Orthorhombic Mg3HgTeSe3 from first principles

Mg3HgTeSe3 was derived from Mg3HgTe4 (P-43m; itself a constructed crystal) by replacing 75% of the Te by Se in an ordered pattern, then rearranging the Se and Te atoms into a pattern of space group Imm2.

How was it computed?
Structure relaxed by HSE06 in the program VASP. Relaxed separately: r2SCAN (VASP).

Computing times, on virtual CPUs of a shared Intel Xeon server
Method | k-points | One run
HSE06 (VASP) | 2×2×2 | 6 min on 4 CPUs
r2SCAN (VASP) | 4×4×4 | 6.8 min on 2 CPUs
SCAN (VASP) | 4×4×4 | 7.9 min on 2 CPUs
mBEEF (VASP) | 4×4×4 | 3.3 min on 4 CPUs
RS-DDH (VASP) | 2×2×2 | 2.7 min on 8 CPUs
One run is the wall time to compute the 16-atom cell from scratch, at fixed geometry with those k-points, plus any analysis of its bands, orbitals and charges, which differs between methods. One run of RS-DDH (VASP) leaves out the run for its permittivity. Semilocal runs correct the energies, forces and stresses of HSE06 (VASP) for a coarse k-mesh, and a single run's time leaves them out.

Spin-orbit coupling is left out of the properties listed below, though the crystal holds Hg and Te. The HSE06 k-mesh is coarse, which can put its gap about 0.05 eV off.

Where are the atoms?
The crystal is orthorhombic (Imm2). Its primitive cell in extended XYZ format, in Å:
16
Lattice="6.1174 0.003 6.1209 -6.1174 6.1209 0.0203 0.0173 -6.1351 6.1178" pbc="T T T"
Mg 0.322 -3.008 9.124
Mg -5.984 3.118 3.015
Mg 3.115 -6.004 9.203
Mg 3.106 -0.005 9.036
Mg 3.106 -2.912 6.121
Mg 3.115 -3.096 12.119
Se 1.716 -4.521 7.603
Se 1.675 1.632 7.638
Se 1.716 -1.492 10.641
Se 1.675 -1.51 4.487
Se 4.676 -1.514 7.634
Se 4.685 -4.49 10.601
Te -1.455 -1.54 7.659
Te -1.464 1.653 4.476
Hg -6.023 0.05 6.074
Hg 0.141 0.059 6.065

What does the calculation predict?
Property | Method and value
Band gap (eV) | HSE06 gives 1.48, r2SCAN gives 1.01
Formation energy (eV/atom) | HSE06 gives −1.045, r2SCAN gives −1.059
Volume per atom (Å³) | HSE06 gives 28.69, r2SCAN gives 28.68

In HSE06 the gap is direct in this ordered cell; the valence edge is mainly Te p; the conduction edge is mainly Hg s and Se s. PBEsol in the program VASP disagrees on the band gap, giving 0.62 eV.

What is known of its stability?
At 0 K, the machine-learned potential PET-OMat-S finds no imaginary vibration at the zone centre. In HSE06 another ordering, of space group R3m, lies 3 meV/atom lower.